Relaxed structures: Pnma MoO3(100) on P-4m2 HgCdTe2(100) [zincblende (110)]

6 cells of MoO3(100) on 3 of HgCdTe2(100), with [001] along [011]; the film is strained by +2.8% and +2.1% in the plane and −3.0% along its normal. The learned potential PET-MAD placed the film on the substrate, for up to three pairs of terminations. DFT then relaxed up to 6 Å on each side of the interface, with the rest of the substrate held and the rest of the film rigid, and the same atoms of each slab alone.

The strained slab of Pnma MoO3(100) alone (36 Mo and 108 O atoms), relaxed in r2SCAN+rVV10:
144
Lattice="4.6089 6.5552 0 -9.2178 6.5552 0 0 0 33.6" pbc="T T F"
O -1.128 3.751 7.225
O -4.201 5.936 7.226
O 1.176 7.029 7.226
O -7.273 8.121 7.226
O -1.896 9.214 7.225
O -4.969 11.399 7.226
Mo -0.998 3.935 8.877
Mo -4.07 6.12 8.877
Mo 1.307 7.213 8.877
Mo -7.143 8.305 8.877
Mo -1.766 9.398 8.877
Mo -4.838 11.583 8.877
O -2.308 2.069 9.047
O -5.38 4.254 9.047
O -0.004 5.347 9.047
O -8.453 6.439 9.047
O -3.076 7.532 9.047
O -6.149 9.717 9.047
O 0.357 2.587 9.37
O -2.715 4.772 9.37
O 2.662 5.864 9.37
O -5.788 6.957 9.37
O -0.411 8.049 9.37
O -3.483 10.234 9.37
O -1.23 3.608 11.14
O -4.303 5.793 11.14
O 1.075 6.885 11.14
O -7.375 7.978 11.14
O -1.998 9.07 11.14
O -5.071 11.255 11.14
O -0.867 0.85 11.452
O -3.94 3.035 11.452
O 1.437 4.128 11.452
O -7.012 5.22 11.452
O -1.635 6.313 11.452
O -4.708 8.498 11.452
Mo 0.123 2.257 11.63
Mo -2.949 4.442 11.63
Mo 2.428 5.535 11.63
Mo -6.022 6.627 11.63
Mo -0.645 7.72 11.63
Mo -3.717 9.905 11.63
O 0.254 2.441 13.287
O -2.819 4.626 13.287
O 2.558 5.719 13.287
O -5.891 6.811 13.287
O -0.514 7.904 13.287
O -3.587 10.089 13.287
O -2.432 1.894 13.821
O -5.505 4.079 13.821
O -0.128 5.172 13.821
O -8.577 6.264 13.821
O -3.2 7.357 13.821
O -6.273 9.542 13.821
Mo -0.253 4.989 15.482
Mo -3.325 7.174 15.482
Mo 2.052 8.267 15.482
Mo -6.398 9.359 15.482
Mo -1.021 10.452 15.482
Mo -4.093 12.637 15.482
O -1.225 3.564 15.659
O -4.298 5.749 15.659
O 1.079 6.842 15.659
O -7.37 7.934 15.659
O -1.993 9.027 15.659
O -5.066 11.212 15.659
O -0.828 0.877 15.971
O -3.901 3.062 15.971
O 1.476 4.155 15.971
O -6.973 5.248 15.971
O -1.596 6.34 15.971
O -4.669 8.525 15.971
O -2.341 2.014 17.743
O -5.414 4.199 17.743
O -0.037 5.291 17.743
O -8.487 6.384 17.743
O -3.11 7.476 17.743
O -6.182 9.661 17.743
O 0.363 2.599 18.054
O -2.709 4.785 18.054
O 2.668 5.877 18.054
O -5.782 6.97 18.054
O -0.405 8.062 18.054
O -3.477 10.247 18.054
Mo -0.615 1.178 18.232
Mo -3.688 3.363 18.232
Mo 1.689 4.456 18.232
Mo -6.76 5.548 18.232
Mo -1.383 6.641 18.232
Mo -4.456 8.826 18.232
O -0.743 0.997 19.894
O -3.816 3.182 19.894
O 1.561 4.274 19.894
O -6.889 5.367 19.894
O -1.511 6.46 19.894
O -4.584 8.645 19.894
O -1.124 3.731 20.425
O -4.197 5.916 20.425
O 1.18 7.008 20.425
O -7.269 8.101 20.425
O -1.892 9.193 20.425
O -4.965 11.378 20.425
Mo -1 3.905 22.087
Mo -4.072 6.09 22.087
Mo 1.305 7.183 22.087
Mo -7.145 8.275 22.087
Mo -1.768 9.368 22.087
Mo -4.841 11.553 22.087
O -2.312 2.034 22.272
O -5.384 4.22 22.272
O -0.007 5.312 22.272
O -8.457 6.405 22.272
O -3.08 7.497 22.272
O -6.153 9.682 22.272
O 0.359 2.56 22.576
O -2.714 4.745 22.576
O 2.663 5.838 22.576
O -5.786 6.93 22.576
O -0.409 8.023 22.576
O -3.482 10.208 22.576
O -1.215 3.604 24.357
O -4.288 5.789 24.357
O 1.089 6.882 24.357
O -7.36 7.974 24.357
O -1.983 9.067 24.357
O -5.056 11.252 24.357
O -0.855 0.84 24.687
O -3.927 3.025 24.687
O 1.449 4.118 24.687
O -7 5.21 24.687
O -1.623 6.303 24.687
O -4.696 8.488 24.687
Mo 0.134 2.256 24.857
Mo -2.939 4.441 24.857
Mo 2.438 5.534 24.857
Mo -6.011 6.626 24.857
Mo -0.634 7.719 24.857
Mo -3.707 9.904 24.857
O 0.272 2.443 26.507
O -2.801 4.628 26.507
O 2.576 5.72 26.507
O -5.873 6.813 26.507
O -0.496 7.905 26.507
O -3.569 10.09 26.507

The interface (15 Cd, 15 Hg, 36 Mo, 108 O and 30 Te atoms), relaxed in r2SCAN+rVV10:
204
Lattice="4.6089 6.5552 0 -9.2178 6.5552 0 0 0 56" pbc="T T F"
Te 0.003 1.511 6.623
Te -4.606 8.066 6.623
Te 0.003 8.066 6.623
Cd -2.301 2.846 7.444
Cd -6.91 9.401 7.444
Cd -2.301 9.401 7.444
Hg 0.003 0.12 9.047
Hg -4.606 6.675 9.047
Hg 0.003 6.675 9.047
Te -6.912 4.975 9.215
Te -2.304 4.975 9.215
Te 2.305 4.975 9.215
Te 0 1.646 11.469
Cd -2.304 3.278 11.469
Cd 2.304 3.278 11.469
Te -4.609 8.201 11.469
Te 0 8.201 11.469
Cd -2.304 9.833 11.469
Hg 0 0 13.773
Te -2.304 4.909 13.773
Te 2.304 4.909 13.773
Hg -4.609 6.555 13.773
Hg 0 6.555 13.773
Te -2.304 11.464 13.773
Te 0 1.646 16.078
Cd -2.304 3.278 16.078
Cd 2.304 3.278 16.078
Te -4.609 8.201 16.078
Te 0 8.201 16.078
Cd -2.304 9.833 16.078
Hg 0 0 18.382
Te -2.304 4.909 18.382
Te 2.304 4.909 18.382
Hg -4.609 6.555 18.382
Hg 0 6.555 18.382
Te -2.304 11.464 18.382
Te 0 1.646 20.687
Cd -2.304 3.278 20.687
Cd 2.304 3.278 20.687
Te -4.609 8.201 20.687
Te 0 8.201 20.687
Cd -2.304 9.833 20.687
Hg 0 0 22.991
Te -2.304 4.909 22.991
Te 2.304 4.909 22.991
Hg -4.609 6.555 22.991
Hg 0 6.555 22.991
Te -2.304 11.464 22.991
Te -0.005 1.772 25.202
Te -0.019 8.279 25.225
Te -4.645 8.219 25.276
Cd -2.35 9.87 25.346
Cd -2.332 3.379 25.408
Cd 2.324 3.383 25.404
Hg -4.635 12.736 26.932
Hg -4.676 6.053 27.041
Hg -0.1 6.131 26.982
Te 2.269 4.911 27.735
Te -2.411 11.32 27.727
Te -2.353 4.788 27.822
O -2.131 1.956 30.078
O -5.071 4.095 30.076
O 0.125 5.313 30.078
O -8.399 6.503 30.068
O -2.941 7.498 30.069
O -5.9 9.521 30.086
Mo -2.003 2.178 31.731
Mo -5.062 4.365 31.73
Mo 0.296 5.461 31.738
Mo -8.158 6.561 31.726
Mo -2.77 7.653 31.727
Mo -5.836 9.821 31.732
O -4.847 11.243 31.849
O -1.006 3.593 31.875
O -4.083 5.788 31.887
O 1.288 6.873 31.907
O -7.151 7.958 31.922
O -1.767 9.058 31.89
O -0.654 0.841 32.25
O -3.704 3.019 32.243
O 1.663 4.113 32.191
O -6.794 5.204 32.155
O -1.425 6.304 32.223
O -4.473 8.486 32.249
O -2.235 1.852 33.995
O -5.307 4.044 33.972
O 0.068 5.127 33.977
O -8.381 6.217 33.972
O -3.005 7.316 33.99
O -6.072 9.506 33.976
O 0.438 2.375 34.298
O -2.642 4.56 34.301
O 2.735 5.647 34.298
O -5.717 6.743 34.294
O -0.339 7.836 34.299
O -3.402 10.027 34.297
Mo 1.426 3.784 34.476
Mo -1.652 5.967 34.477
Mo 3.724 7.056 34.476
Mo -4.722 8.149 34.475
Mo 0.655 9.242 34.476
Mo -2.413 11.435 34.475
O -0.75 0.688 36.132
O -3.823 2.873 36.132
O 1.554 3.966 36.132
O -6.896 5.059 36.132
O -1.519 6.151 36.132
O -4.591 8.336 36.132
O -1.132 3.419 36.666
O -4.204 5.604 36.666
O 1.172 6.696 36.666
O -7.277 7.789 36.666
O -1.9 8.881 36.666
O -4.973 11.066 36.666
Mo -1.257 3.236 38.327
Mo -4.329 5.421 38.327
Mo 1.048 6.514 38.327
Mo -7.402 7.606 38.327
Mo -2.025 8.699 38.327
Mo -5.097 10.884 38.327
O -2.229 1.811 38.505
O -5.302 3.996 38.505
O 0.075 5.089 38.505
O -8.374 6.181 38.505
O -2.997 7.274 38.505
O -6.07 9.459 38.505
O 0.472 2.402 38.816
O -2.601 4.587 38.816
O 2.776 5.68 38.816
O -5.673 6.772 38.816
O -0.296 7.865 38.816
O -3.369 10.05 38.816
O -1.041 3.538 40.588
O -4.114 5.723 40.588
O 1.263 6.816 40.588
O -7.186 7.908 40.588
O -1.809 9.001 40.588
O -4.882 11.186 40.588
O -0.641 0.847 40.899
O -3.713 3.032 40.899
O 1.664 4.124 40.899
O -6.786 5.217 40.899
O -1.409 6.309 40.899
O -4.482 8.494 40.899
Mo 0.685 2.703 41.077
Mo -2.388 4.888 41.077
Mo 2.989 5.981 41.077
Mo -5.46 7.073 41.077
Mo -0.083 8.166 41.077
Mo -3.156 10.351 41.077
O 0.557 2.522 42.739
O -2.516 4.707 42.739
O 2.861 5.799 42.739
O -5.588 6.892 42.739
O -0.211 7.984 42.739
O -3.284 10.169 42.739
O -2.128 1.978 43.271
O -5.201 4.163 43.271
O 0.176 5.255 43.271
O -8.274 6.348 43.271
O -2.897 7.44 43.271
O -5.969 9.626 43.271
Mo -2.004 2.153 44.932
Mo -5.077 4.338 44.932
Mo 0.3 5.43 44.932
Mo -8.149 6.523 44.932
Mo -2.772 7.615 44.932
Mo -5.845 9.8 44.932
O -1.012 3.559 45.117
O -4.084 5.744 45.117
O 1.293 6.837 45.117
O -7.157 7.929 45.117
O -1.78 9.022 45.117
O -4.852 11.207 45.117
O -0.645 0.807 45.421
O -3.718 2.992 45.421
O 1.659 4.085 45.421
O -6.791 5.178 45.421
O -1.414 6.27 45.421
O -4.486 8.455 45.421
O -2.219 1.851 47.202
O -5.292 4.037 47.202
O 0.085 5.129 47.202
O -8.364 6.221 47.202
O -2.987 7.314 47.202
O -6.06 9.499 47.202
O 0.445 2.365 47.532
O -2.627 4.55 47.532
O 2.75 5.643 47.532
O -5.7 6.735 47.532
O -0.323 7.828 47.532
O -3.395 10.013 47.532
Mo 1.434 3.781 47.702
Mo -1.638 5.966 47.702
Mo 3.738 7.059 47.702
Mo -4.711 8.151 47.702
Mo 0.666 9.244 47.702
Mo -2.407 11.429 47.702
O -0.732 0.69 49.352
O -3.805 2.875 49.352
O 1.572 3.967 49.352
O -6.878 5.06 49.352
O -1.501 6.152 49.352
O -4.573 8.337 49.352
